Relaxed point defects in SbAsSe3 (Pnma)

Each is one defect in a periodic cell, named by the atoms that it adds and removes. Nearby atoms may have rearranged, and its site needn't be the most stable one. Unless it was free, the lattice is the bulk crystal's, which may come from another functional.

One Sb vacancy (As12Sb11Se36, charge +1), relaxed in HSE06:
59
Lattice="9.6271 0 0 0 11.6163 0 0 0 13.8607" pbc="T T T"
Se 8.167 2.818 0.356
Se 8.128 6.772 0.426
Se 8.171 10.718 0.373
As 3.177 6.74 0.766
As 3.395 10.751 0.814
As 3.38 2.833 0.867
Se 4.675 8.915 1.64
Se 4.847 1.01 1.684
Se 4.683 4.689 1.658
Se 0.604 0.978 1.779
Sb 0.084 4.829 1.798
Sb 0.103 8.785 1.757
Se 1.832 2.755 2.822
Se 1.82 6.781 2.798
Se 1.847 10.814 2.799
Se 6.719 6.786 3.994
Se 6.776 2.897 4.091
Se 6.771 10.671 4.085
Sb 5.144 0.964 5.108
Sb 5.164 4.84 5.065
Sb 5.164 8.709 5.064
Se -0.001 4.858 5.295
Se 0.006 8.786 5.29
Se 0.006 1.019 5.385
As 8.201 2.892 6.238
As 8.229 6.743 6.215
As 8.205 10.592 6.23
Se 3.197 2.893 6.541
Se 3.205 6.762 6.533
Se 3.202 10.639 6.547
Se 6.437 4.88 7.311
Se 6.436 8.702 7.307
Se 6.391 0.984 7.36
As 1.389 1.002 7.629
As 1.427 4.868 7.647
As 1.421 8.749 7.652
Se 9.603 6.73 8.522
Se 0.024 2.868 8.594
Se 0.021 10.595 8.592
Sb 4.475 2.903 8.792
Sb 4.469 6.782 8.788
Sb 4.472 10.659 8.8
Se 2.864 4.849 9.815
Se 2.862 8.691 9.817
Se 2.951 0.965 9.859
Se 7.666 0.943 10.934
Se 7.795 4.803 11.025
Se 7.795 8.719 11.043
Sb 9.304 2.858 11.899
Sb 9.307 10.665 11.908
Se 4.907 2.886 12.146
Se 4.938 6.741 12.135
Sb 9.538 6.78 12.082
Se 4.884 10.608 12.172
As 6.245 0.99 13.054
As 6.262 4.787 13.058
As 6.228 8.748 13.086
Se 1.553 4.874 13.516
Se 1.579 8.681 13.474

One Sb vacancy (As12Sb11Se36, charge -1), relaxed in HSE06:
59
Lattice="9.6271 0 0 0 11.6163 0 0 0 13.8607" pbc="T T T"
Se 1.537 0.729 0.258
Se 7.95 10.601 0.287
Se 7.867 2.797 0.434
Se 7.953 6.746 0.365
As 3.498 10.624 0.558
As 3.423 6.766 0.843
As 3.288 2.755 0.987
Se 4.902 4.866 1.556
Se 4.948 8.539 1.599
Sb 0.06 9.064 1.611
Se 4.824 1.007 1.709
Sb 0.522 4.864 2.118
Se 1.239 11.351 2.355
Se 2.056 6.863 2.888
Se 2.141 3.067 3.092
Se 6.77 10.67 4.047
Se 6.756 2.911 4.09
Se 6.827 6.776 4.05
Sb 5.202 8.707 5.019
Sb 5.133 0.975 5.079
Sb 5.142 4.823 5.061
Se 9.616 1.03 5.312
Se 0.008 4.873 5.326
Se 0.033 8.829 5.262
As 8.194 6.743 6.183
As 8.251 10.608 6.199
As 8.23 2.862 6.261
Se 3.294 2.939 6.528
Se 3.289 10.605 6.517
Se 3.207 6.761 6.564
Se 6.404 0.995 7.339
Se 6.456 4.913 7.291
Se 6.439 8.698 7.288
As 1.406 1.006 7.595
As 1.46 4.919 7.646
As 1.437 8.718 7.633
Se 0.054 10.63 8.547
Se 0.055 2.81 8.568
Se 0.062 6.759 8.583
Sb 4.527 2.898 8.819
Sb 4.478 6.785 8.839
Sb 4.511 10.651 8.779
Se 2.935 0.961 9.779
Se 2.891 4.825 9.814
Se 2.876 8.716 9.797
Se 7.729 8.634 10.908
Se 7.566 0.941 10.975
Se 7.914 4.713 10.958
Sb 9.178 10.606 11.859
Sb 9.265 2.851 12.149
Se 4.858 6.677 12.112
Sb 9.408 6.67 12.088
Se 4.766 2.893 12.17
Se 4.707 10.545 12.3
As 6.201 1.189 13.118
As 6.25 8.543 13.104
As 6.151 4.813 13.175
Se 1.569 8.78 13.42
Se 1.44 4.768 13.532

One Sb vacancy (As12Sb11Se36, charge -3), relaxed in HSE06:
59
Lattice="9.6271 0 0 0 11.6163 0 0 0 13.8607" pbc="T T T"
Se 8.019 2.956 0.33
Se 7.995 6.766 0.275
Se 8 10.578 0.314
As 3.603 6.726 0.57
As 3.403 2.909 1.026
As 3.394 10.603 1.039
Se 4.919 4.804 1.638
Se 4.918 8.788 1.66
Se 4.802 0.996 1.836
Sb 0.455 4.843 1.99
Sb 0.432 8.718 2.024
Se 2.023 2.996 3
Se 1.905 6.784 3.035
Se 2.017 10.566 3.01
Se 6.702 6.795 4.036
Se 6.667 2.927 4.087
Se 6.691 10.671 4.08
Sb 5.04 0.981 5.01
Sb 5.034 4.852 5.017
Sb 5.057 8.72 4.992
Se 9.512 1.032 5.24
Se 9.519 4.839 5.3
Se 9.534 8.827 5.305
As 8.152 2.86 6.222
As 8.105 6.734 6.207
As 8.148 10.659 6.214
Se 3.203 2.94 6.521
Se 3.186 10.602 6.531
Se 3.175 6.774 6.578
Se 6.293 0.985 7.332
Se 6.332 4.908 7.281
Se 6.329 8.692 7.28
As 1.374 1.012 7.604
As 1.388 8.792 7.64
As 1.382 4.876 7.654
Se 9.586 6.727 8.54
Se 0 2.83 8.569
Se 0.01 10.652 8.571
Sb 4.479 2.918 8.816
Sb 4.433 6.795 8.847
Sb 4.491 10.651 8.802
Se 2.867 0.972 9.737
Se 2.811 4.829 9.798
Se 2.82 8.729 9.803
Se 7.616 4.854 10.883
Se 7.61 8.672 10.877
Se 7.895 0.942 11.029
Sb 9.146 6.774 11.848
Se 4.901 2.809 12.067
Se 4.88 10.7 12.068
Sb 9.619 2.808 12.204
Sb 9.621 10.7 12.211
Se 4.717 6.737 12.272
As 6.3 0.952 12.909
As 6.396 4.67 13.008
As 6.367 8.876 13.006
Se 1.479 0.973 13.309
Se 1.663 4.872 13.557
Se 1.624 8.707 13.595

One As vacancy (As11Sb12Se36, charge -3), loosely relaxed in r2SCAN+rVV10:
59
Lattice="9.6271 0 0 0 11.6163 0 0 0 13.8607" pbc="T T T"
Se 8.049 2.885 0.315
Se 8.045 10.659 0.342
Se 8.085 6.763 0.414
As 3.375 2.881 0.74
As 3.403 6.76 0.747
As 3.374 10.647 0.744
Se 4.827 1.009 1.639
Se 4.795 4.902 1.687
Se 4.789 8.748 1.69
Sb 0.225 4.843 1.893
Sb 0.216 8.723 1.894
Sb 0.258 0.981 1.979
Se 1.948 2.916 2.897
Se 1.869 6.794 2.889
Se 1.934 10.674 2.896
Se 6.713 2.913 4.042
Se 6.787 6.782 4.005
Se 6.733 10.655 4.044
Sb 5.101 0.971 5.103
Sb 5 4.763 5.12
Sb 5.005 8.766 5.124
Se 0.06 8.795 5.242
Se 0.107 0.987 5.253
Se 0.055 4.82 5.251
As 8.141 6.742 6.071
As 8.346 2.838 6.206
As 8.332 10.671 6.169
Se 3.306 2.91 6.498
Se 3.254 6.772 6.517
Se 3.287 10.644 6.509
Se 6.459 4.892 7.283
Se 6.448 8.662 7.288
Se 6.448 0.968 7.354
As 1.284 4.797 7.796
As 1.299 8.745 7.79
Se 9.614 2.923 8.566
Se 9.61 10.546 8.589
Se 9.576 6.734 8.672
Sb 4.563 6.78 8.745
Sb 4.498 2.854 8.828
Sb 4.502 10.691 8.818
Se 2.947 0.959 9.748
Se 2.872 4.808 9.859
Se 2.872 8.712 9.854
Se 7.677 0.955 10.909
Se 7.658 4.845 10.97
Se 7.668 8.693 10.983
Sb 9.345 2.903 11.837
Sb 9.358 10.648 11.871
Sb 9.376 6.779 11.955
Se 4.815 2.89 12.2
Se 4.79 6.738 12.211
Se 4.809 10.58 12.199
As 6.235 0.992 13.109
As 6.225 4.848 13.122
As 6.221 8.741 13.132
Se 1.577 0.98 13.491
Se 1.564 4.833 13.469
Se 1.557 8.742 13.464

One As vacancy (As11Sb12Se36, charge -1), loosely relaxed in r2SCAN+rVV10:
59
Lattice="9.6271 0 0 0 11.6163 0 0 0 13.8607" pbc="T T T"
Se 8.013 2.891 0.402
Se 8.003 6.755 0.386
Se 8.051 10.609 0.359
As 3.395 2.858 0.737
As 3.399 10.616 0.726
As 3.403 6.755 0.766
Se 4.824 1.018 1.668
Se 4.853 4.853 1.667
Se 4.819 8.719 1.688
Sb 0.257 0.947 1.947
Sb 0.251 4.819 1.891
Sb 0.269 8.693 1.907
Se 1.927 2.902 2.908
Se 1.936 6.768 2.908
Se 1.92 10.641 2.908
Se 6.694 10.663 3.994
Se 6.854 2.986 4.11
Se 6.775 6.819 4.093
Sb 5.111 0.984 4.999
Sb 5.008 8.785 4.998
Se 0.098 0.977 5.224
Sb 4.971 4.838 5.225
Se 0.082 4.911 5.29
Se 0.011 8.734 5.256
As 8.331 2.784 6.07
As 8.221 6.722 6.112
As 8.3 10.694 6.212
Se 3.153 10.724 6.288
Se 3.279 2.943 6.505
Se 3.262 6.774 6.561
Se 6.449 0.984 7.254
Se 6.391 4.888 7.425
Se 6.254 8.873 7.374
As 1.533 4.848 7.813
As 1.285 8.738 7.768
Sb 4.437 10.721 8.496
Se 9.524 10.494 8.555
Se 0.055 6.702 8.704
Se 0.465 2.606 8.807
Sb 4.45 2.896 8.837
Sb 4.638 6.87 8.801
Se 2.357 1.339 9.588
Se 2.917 8.824 9.783
Se 3.003 4.92 9.877
Se 7.711 4.783 10.949
Se 7.682 0.934 10.954
Se 7.646 8.672 10.97
Sb 9.339 10.616 11.909
Sb 9.365 2.868 11.96
Sb 9.333 6.733 11.958
Se 4.791 2.819 12.215
Se 4.793 6.723 12.214
Se 4.78 10.62 12.185
As 6.229 0.95 13.129
As 6.214 8.702 13.109
As 6.212 4.811 13.157
Se 1.597 0.94 13.504
Se 1.572 4.846 13.478
Se 1.618 8.704 13.498

One As vacancy (As11Sb12Se36, charge -2, atomic moments summing to 0.7 μB), loosely relaxed in r2SCAN+rVV10:
59
Lattice="9.6271 0 0 0 11.6163 0 0 0 13.8607" pbc="T T T"
Se 8.029 2.891 0.318
Se 8.046 10.651 0.325
Se 8.04 6.762 0.424
As 3.376 2.884 0.745
As 3.39 10.647 0.748
As 3.397 6.755 0.76
Se 4.838 1.008 1.651
Se 4.806 4.888 1.695
Se 4.798 8.754 1.703
Sb 0.24 0.968 1.92
Sb 0.23 4.831 1.927
Sb 0.209 8.719 1.901
Se 1.94 2.894 2.899
Se 1.874 6.783 2.911
Se 1.921 10.672 2.888
Se 6.822 6.787 4.01
Se 6.756 2.916 4.065
Se 6.776 10.657 4.058
Sb 5.109 0.976 5.107
Sb 5.018 4.782 5.126
Sb 5.03 8.763 5.119
Se 0.071 8.799 5.244
Se 0.131 0.989 5.27
Se 0.054 4.808 5.262
As 8.156 6.762 6.076
As 8.343 2.821 6.178
As 8.342 10.676 6.15
Se 3.304 2.926 6.452
Se 3.275 6.776 6.502
Se 3.279 10.637 6.472
Se 6.455 4.897 7.312
Se 6.459 8.687 7.305
Se 6.441 0.962 7.356
As 1.294 4.826 7.836
As 1.336 8.748 7.81
Se 0.006 2.958 8.623
Se 0.046 10.574 8.607
Sb 4.61 6.78 8.722
Se 9.598 6.756 8.699
Sb 4.477 2.855 8.792
Sb 4.456 10.709 8.797
Se 2.836 0.981 9.62
Se 2.907 4.836 9.852
Se 2.886 8.718 9.854
Se 7.673 0.963 10.905
Se 7.636 4.841 10.97
Se 7.656 8.686 10.987
Sb 9.334 2.909 11.829
Sb 9.352 10.641 11.839
Sb 9.358 6.77 11.996
Se 4.794 2.873 12.195
Se 4.77 6.739 12.219
Se 4.79 10.598 12.192
As 6.218 0.993 13.123
As 6.203 4.837 13.127
As 6.194 8.744 13.135
Se 1.588 0.979 13.48
Se 1.572 4.839 13.502
Se 1.562 8.727 13.482

One As vacancy (As11Sb12Se36, charge +1), loosely relaxed in r2SCAN+rVV10:
59
Lattice="9.6271 0 0 0 11.6163 0 0 0 13.8607" pbc="T T T"
Se 8.075 2.916 0.381
Se 8.044 6.776 0.37
Se 8.064 10.634 0.398
As 3.427 2.896 0.762
As 3.403 6.779 0.787
As 3.421 10.624 0.754
Se 4.88 1.042 1.643
Se 4.89 4.859 1.631
Se 4.872 8.755 1.652
Sb 0.314 0.975 1.905
Sb 0.299 4.842 1.894
Sb 0.3 8.722 1.878
Se 1.965 2.923 2.916
Se 1.976 6.79 2.922
Se 1.961 10.669 2.916
Se 6.778 6.737 3.999
Se 6.671 10.676 4.012
Se 6.855 2.922 4.147
Sb 5.081 8.752 4.974
Sb 5.105 4.826 5.055
Sb 4.938 0.964 5.151
Se 9.574 8.769 5.239
Se 0.02 0.962 5.332
Se 0.059 4.879 5.284
As 8.238 2.887 6.148
As 8.127 6.813 6.135
As 8.12 10.625 6.138
Se 3.343 10.559 6.409
Se 3.118 2.884 6.546
Se 3.085 6.65 6.623
Se 6.361 0.977 7.324
Se 6.364 4.86 7.335
Se 6.38 8.629 7.273
As 1.455 5.08 7.575
As 1.358 8.783 7.692
Se 1.177 0.927 7.824
Se 9.618 6.87 8.569
Se 9.54 10.619 8.623
Sb 4.422 2.904 8.822
Sb 4.527 10.669 8.773
Sb 4.487 6.744 8.967
Se 2.786 0.918 9.814
Se 2.854 8.743 9.829
Se 2.85 4.827 9.905
Se 7.765 0.983 10.934
Se 7.771 4.821 10.907
Se 7.716 8.714 10.938
Sb 9.405 2.909 11.989
Sb 9.369 6.772 11.964
Sb 9.372 10.672 11.991
Se 4.8 2.852 12.188
Se 4.815 6.75 12.181
Se 4.805 10.635 12.192
As 6.233 0.999 13.092
As 6.247 4.858 13.074
As 6.258 8.741 13.075
Se 1.608 0.975 13.485
Se 1.61 4.872 13.483
Se 1.66 8.719 13.497

One As vacancy (As11Sb12Se36, atomic moments summing to 0.5 μB), relaxed in r2SCAN+rVV10:
59
Lattice="9.6271 0 0 0 11.6163 0 0 0 13.8607" pbc="T T T"
Se 8.101 2.916 0.383
Se 8.066 6.789 0.369
Se 8.075 10.651 0.395
As 3.442 10.628 0.745
As 3.44 2.911 0.752
As 3.427 6.786 0.753
Se 4.897 1.052 1.638
Se 4.893 4.877 1.63
Se 4.885 8.764 1.646
Sb 0.321 0.99 1.911
Sb 0.318 4.858 1.917
Sb 0.326 8.728 1.889
Se 1.982 2.938 2.918
Se 1.995 6.8 2.918
Se 1.977 10.678 2.916
Se 6.708 6.742 4.012
Se 6.664 10.656 4.041
Se 6.839 2.915 4.137
Sb 4.991 0.957 5.138
Sb 5.03 4.834 5.106
Sb 4.926 8.687 5.101
Se 0.035 4.886 5.247
Se 9.582 8.748 5.214
Se 0.051 1.006 5.371
As 8.254 2.924 6.115
As 8.135 6.763 6.062
As 8.083 10.565 6.102
Se 3.316 10.595 6.435
Se 3.126 2.899 6.534
Se 3.191 6.715 6.517
Se 6.365 0.977 7.339
Se 6.376 4.858 7.332
Se 6.401 8.684 7.283
As 1.385 8.723 7.685
Se 1.094 0.902 7.807
As 1.243 4.903 7.826
Se 9.591 6.84 8.6
Se 9.548 10.567 8.616
Sb 4.392 2.874 8.804
Sb 4.511 6.748 8.801
Sb 4.516 10.676 8.787
Se 2.793 0.92 9.836
Se 2.864 8.713 9.805
Se 2.81 4.845 9.865
Se 7.78 0.996 10.926
Se 7.784 4.827 10.915
Se 7.724 8.728 10.942
Sb 9.38 6.789 11.945
Sb 9.431 2.923 11.988
Sb 9.377 10.679 11.974
Se 4.821 2.878 12.19
Se 4.834 6.749 12.186
Se 4.825 10.634 12.198
As 6.251 1.015 13.094
As 6.263 4.879 13.088
As 6.267 8.745 13.107
Se 1.618 0.987 13.49
Se 1.624 4.877 13.484
Se 1.672 8.736 13.489

One As vacancy (As11Sb12Se36, charge +1), loosely relaxed in HSE06:
59
Lattice="9.6271 0 0 0 11.6163 0 0 0 13.8607" pbc="T T T"
Se 8.093 2.934 0.391
Se 8.078 6.76 0.366
Se 8.14 10.625 0.431
As 3.451 2.876 0.736
As 3.42 10.632 0.74
As 3.423 6.777 0.788
Se 4.859 1.038 1.627
Se 4.886 4.859 1.607
Se 4.846 8.769 1.642
Sb 0.34 0.974 1.844
Sb 0.321 8.729 1.831
Sb 0.372 4.839 1.861
Se 2.014 2.915 2.843
Se 2.003 6.788 2.869
Se 1.959 10.671 2.859
Se 6.728 6.747 3.996
Se 6.654 10.677 3.962
Se 6.806 2.941 4.232
Sb 5.081 8.763 4.803
Sb 5.106 4.796 5.113
Se 9.575 0.953 5.175
Se 9.533 8.82 5.205
Sb 4.777 0.98 5.325
Se 0.082 4.753 5.318
As 8.089 10.731 5.956
As 8.28 2.82 6.126
As 8.03 7.058 6.077
Se 3.345 10.518 6.49
Se 3.233 2.869 6.561
Se 2.961 6.64 6.63
Se 6.356 8.6 7.09
Se 6.317 0.902 7.356
Se 6.299 4.867 7.409
As 1.242 5.147 7.47
As 1.295 8.791 7.779
Se 1.188 0.829 8.118
Se 9.523 6.929 8.554
Sb 4.618 3.034 8.734
Se 9.491 10.582 8.726
Sb 4.503 10.62 8.808
Sb 4.361 6.724 8.934
Se 2.834 0.86 9.821
Se 2.764 8.713 9.827
Se 2.996 4.783 9.929
Se 7.802 0.967 11.005
Se 7.799 4.827 10.963
Se 7.763 8.723 11.006
Sb 9.373 2.906 12.022
Sb 9.386 6.763 11.998
Sb 9.406 10.675 12.04
Se 4.893 2.822 12.183
Se 4.898 6.784 12.179
Se 4.871 10.632 12.202
As 6.246 1.003 13.139
As 6.264 4.871 13.1
As 6.292 8.732 13.072
Se 1.649 0.986 13.473
Se 1.643 4.891 13.49
Se 1.681 8.717 13.492

One As vacancy (As11Sb12Se36, atomic moments summing to 0.5 μB), loosely relaxed in HSE06:
59
Lattice="9.6271 0 0 0 11.6163 0 0 0 13.8607" pbc="T T T"
Se 8.093 2.913 0.406
Se 8.08 6.786 0.38
Se 8.088 10.646 0.4
As 3.446 2.91 0.732
As 3.428 6.784 0.742
As 3.435 10.618 0.731
Se 4.859 1.054 1.624
Se 4.856 4.879 1.62
Se 4.849 8.766 1.64
Sb 0.359 0.987 1.879
Sb 0.348 4.862 1.882
Sb 0.355 8.731 1.867
Se 1.986 2.936 2.861
Se 1.993 6.8 2.873
Se 1.981 10.677 2.871
Se 6.68 6.736 4.054
Se 6.645 10.67 4.077
Se 6.812 2.907 4.186
Sb 5.029 4.828 5.135
Sb 4.932 8.698 5.137
Sb 4.99 0.965 5.172
Se 9.616 4.872 5.246
Se 9.53 8.736 5.208
Se 0.011 0.993 5.385
As 8.117 6.747 6.043
As 8.247 2.921 6.116
As 8.06 10.545 6.082
Se 3.143 2.914 6.523
Se 3.233 6.731 6.515
Se 3.339 10.594 6.453
Se 6.334 0.987 7.343
Se 6.35 4.854 7.329
Se 6.398 8.686 7.272
As 1.398 8.714 7.695
Se 1.092 0.874 7.771
As 1.253 4.926 7.826
Se 0 6.857 8.602
Se 9.591 10.563 8.611
Sb 4.386 2.872 8.759
Sb 4.517 6.748 8.776
Sb 4.523 10.678 8.769
Se 2.822 0.911 9.767
Se 2.841 4.863 9.806
Se 2.886 8.71 9.752
Se 7.783 0.99 10.986
Se 7.781 4.835 10.975
Se 7.733 8.727 10.992
Sb 9.383 2.923 12.037
Sb 9.353 6.787 11.979
Sb 9.357 10.68 12.007
Se 4.87 2.878 12.198
Se 4.872 6.756 12.203
Se 4.863 10.629 12.212
As 6.247 1.013 13.122
As 6.258 4.889 13.113
As 6.275 8.752 13.123
Se 1.613 0.99 13.485
Se 1.621 4.886 13.482
Se 1.67 8.742 13.492

One As vacancy (As11Sb12Se36, charge -1), relaxed in HSE06:
59
Lattice="9.6271 0 0 0 11.6163 0 0 0 13.8607" pbc="T T T"
Se 8.017 2.885 0.407
Se 8 6.765 0.398
Se 8.048 10.612 0.374
As 3.386 2.848 0.717
As 3.372 10.593 0.725
As 3.382 6.756 0.759
Se 4.783 1.036 1.637
Se 4.798 4.865 1.633
Se 4.765 8.707 1.669
Sb 0.285 0.95 1.916
Sb 0.269 4.815 1.865
Sb 0.308 8.701 1.899
Se 1.911 2.911 2.865
Se 1.927 6.759 2.862
Se 1.932 10.644 2.875
Se 6.671 10.642 3.974
Se 6.848 2.963 4.15
Se 6.747 6.828 4.129
Sb 5.183 0.941 5.015
Sb 5.056 8.798 4.968
Se 0.109 0.951 5.272
Sb 4.92 4.787 5.321
Se 0.036 4.931 5.291
Se 0.021 8.72 5.252
As 8.291 2.736 6.083
As 8.219 6.724 6.057
Se 3.208 10.724 6.296
As 8.418 10.681 6.272
Se 3.275 2.947 6.504
Se 3.314 6.757 6.553
Se 6.492 0.998 7.247
Se 6.271 8.852 7.345
Se 6.386 4.844 7.421
As 1.354 8.665 7.74
As 1.505 4.879 7.823
Sb 4.563 10.613 8.41
Se 9.568 10.428 8.512
Se 0.1 6.719 8.722
Se 0.349 2.804 8.833
Sb 4.322 2.856 8.846
Sb 4.661 6.822 8.754
Se 2.181 1.471 9.562
Se 2.979 8.795 9.709
Se 3.011 4.939 9.84
Se 7.695 0.947 10.99
Se 7.714 4.812 11.008
Se 7.658 8.689 11.009
Sb 9.328 2.899 12.011
Sb 9.307 6.737 12.01
Sb 9.297 10.641 11.978
Se 4.832 2.836 12.236
Se 4.834 6.725 12.215
Se 4.818 10.609 12.216
As 6.222 0.959 13.131
As 6.226 8.704 13.098
As 6.21 4.855 13.185
Se 1.576 0.939 13.519
Se 1.531 4.858 13.466
Se 1.609 8.732 13.51

One As vacancy (As11Sb12Se36, charge -2, atomic moments summing to 0.7 μB), relaxed in HSE06:
59
Lattice="9.6271 0 0 0 11.6163 0 0 0 13.8607" pbc="T T T"
Se 8.035 2.876 0.325
Se 8.051 10.66 0.329
Se 8.059 6.758 0.438
As 3.363 2.882 0.745
As 3.372 10.635 0.743
As 3.382 6.752 0.752
Se 4.804 1.003 1.621
Se 4.76 4.895 1.682
Se 4.755 8.75 1.683
Sb 0.281 0.969 1.876
Sb 0.263 4.838 1.893
Sb 0.242 8.721 1.87
Se 1.913 10.672 2.846
Se 1.931 2.898 2.856
Se 1.854 6.786 2.874
Se 6.812 6.784 4.041
Se 6.732 2.906 4.109
Se 6.755 10.661 4.106
Sb 5.157 0.972 5.152
Sb 5.044 4.773 5.155
Se 0.034 8.811 5.241
Sb 5.051 8.77 5.152
Se 0.09 0.984 5.284
Se 0.011 4.786 5.268
As 8.13 6.747 6.069
As 8.345 2.821 6.204
As 8.353 10.67 6.166
Se 3.329 2.95 6.455
Se 3.293 6.775 6.492
Se 3.305 10.61 6.469
Se 6.468 4.908 7.301
Se 6.462 8.676 7.299
Se 6.442 0.962 7.382
As 1.293 4.847 7.836
As 1.333 8.726 7.807
Se 9.618 3.022 8.61
Se 0.033 10.517 8.602
Se 0.007 6.766 8.701
Sb 4.598 6.782 8.68
Sb 4.473 2.845 8.767
Sb 4.451 10.713 8.769
Se 2.871 0.983 9.601
Se 2.917 4.832 9.798
Se 2.897 8.725 9.795
Se 7.686 0.961 10.933
Se 7.648 4.86 11.014
Se 7.668 8.677 11.025
Sb 9.285 2.914 11.874
Sb 9.311 10.635 11.88
Sb 9.335 6.776 12.038
Se 4.827 2.89 12.206
Se 4.809 6.737 12.238
Se 4.829 10.585 12.204
As 6.225 1.003 13.118
As 6.213 4.84 13.133
As 6.21 8.748 13.139
Se 1.58 0.99 13.473
Se 1.558 4.836 13.494
Se 1.548 8.734 13.474

One As vacancy (As11Sb12Se36, charge -3), loosely relaxed in HSE06:
59
Lattice="9.6271 0 0 0 11.6163 0 0 0 13.8607" pbc="T T T"
Se 8.047 2.866 0.321
Se 8.048 10.666 0.336
Se 8.091 6.763 0.426
As 3.362 2.878 0.738
As 3.385 6.758 0.737
As 3.365 10.637 0.737
Se 4.794 1.005 1.616
Se 4.75 4.91 1.674
Se 4.747 8.742 1.674
Sb 0.296 0.977 1.944
Sb 0.254 4.852 1.87
Sb 0.243 8.72 1.868
Se 1.939 2.917 2.857
Se 1.853 6.794 2.858
Se 1.929 10.669 2.856
Se 6.778 6.783 4.025
Se 6.688 2.91 4.076
Se 6.721 10.657 4.094
Sb 5.147 0.972 5.124
Sb 5.023 4.76 5.145
Se 0.03 8.804 5.246
Sb 5.023 8.772 5.156
Se 0.081 0.984 5.276
Se 0.023 4.807 5.252
As 8.116 6.729 6.05
As 8.356 2.842 6.22
As 8.347 10.666 6.181
Se 3.335 2.932 6.492
Se 3.272 6.772 6.509
Se 3.318 10.619 6.51
Se 6.471 4.898 7.268
Se 6.449 8.661 7.28
Se 6.44 0.973 7.363
As 1.293 4.823 7.804
As 1.306 8.716 7.794
Se 9.595 2.983 8.563
Se 9.606 10.49 8.596
Se 9.61 6.739 8.675
Sb 4.545 6.778 8.706
Sb 4.498 2.851 8.789
Sb 4.5 10.694 8.785
Se 2.967 0.966 9.703
Se 2.89 4.804 9.813
Se 2.896 8.709 9.804
Se 7.684 0.955 10.942
Se 7.663 4.858 11.016
Se 7.674 8.682 11.027
Sb 9.299 2.911 11.881
Sb 9.316 10.64 11.895
Sb 9.352 6.778 12.001
Se 4.845 2.901 12.208
Se 4.83 6.735 12.233
Se 4.841 10.573 12.206
As 6.237 1 13.112
As 6.228 4.845 13.132
As 6.228 8.752 13.141
Se 1.566 0.989 13.501
Se 1.549 4.825 13.469
Se 1.541 8.754 13.462
